RbAlPH (P63mc)

The starting structure is a guess, made by putting other elements into another crystal's structure, and relaxing or resizing it with learned potentials.

Method
The geometry is from HSE06 (our DFT code, 420 eV cutoff) under symmetry constraints. Values from r2SCAN (our DFT code) and the hybrid B3LYP+SOC (our DFT code) follow a separate relaxation.

Computing times, on virtual CPUs of a shared AMD EPYC server
Method | k-points | One run
HSE06 (our DFT code) | 7×7×2 | 30 s on 2 CPUs
r2SCAN (our DFT code) | 7×7×2 | 29 s on 1 CPU
TASK (VASP) | 7×7×2 | not given
SCAN (VASP) | 7×7×2 | not given
B3LYP+SOC (our DFT code) | 5×5×2 | 4.3 min on 2 CPUs
One run is the wall time to compute the 8-atom cell from scratch, at fixed geometry with those k-points, plus any analysis of its bands, orbitals and charges, which differs between methods. Semilocal runs correct the energies, forces and stresses of B3LYP+SOC (our DFT code) for a coarse k-mesh, and a single run's time leaves them out.

The B3LYP+SOC k-mesh misses a band edge, which was reached by a step of 0.20 eV along the r2SCAN bands. The formation energy's elemental references include orthorhombic P. B3LYP is a global hybrid with parameters that were fitted to molecules.

Structure
The crystal is hexagonal (P63mc). Its primitive cell in JSON:
{"lattice_angstrom": [[-1.9846, -3.4375, 0.0], [3.9692, 0.0, 0.0], [0.0, 0.0, 12.7705]], "species": ["H", "H", "Al", "Al", "P", "P", "Rb", "Rb"], "fractional": [[0.0, 0.0, 0.1119], [0.0, 0.0, 0.6119], [0.0, 0.0, 0.2419], [0.0, 0.0, 0.7419], [0.3333, 0.6667, 0.2981], [0.6667, 0.3333, 0.7981], [0.3333, 0.6667, 0.9991], [0.6667, 0.3333, 0.4991]]}

Rb has 3 H at 2.71 Å; Al has 1 H at 1.66 and 3 P at 2.40 Å.

Stability
At 0 K, HSE06 finds no imaginary vibration at the zone centre.

Properties
Property | Method and value
Band gap (eV) | HSE06 gives 2.97, r2SCAN gives 2.54, B3LYP+SOC gives 3.49
Formation energy (eV/atom) | HSE06 gives −0.542, r2SCAN gives −0.598
Volume per atom (Å³) | HSE06 gives 21.78, r2SCAN gives 21.76, B3LYP+SOC gives 22.47
Bulk modulus (GPa) | B3LYP+SOC gives 39
Harmonic-mean electron mass (m_e) | r2SCAN gives 0.431
Shear modulus (GPa) | B3LYP+SOC gives 26

In HSE06 the gap is indirect.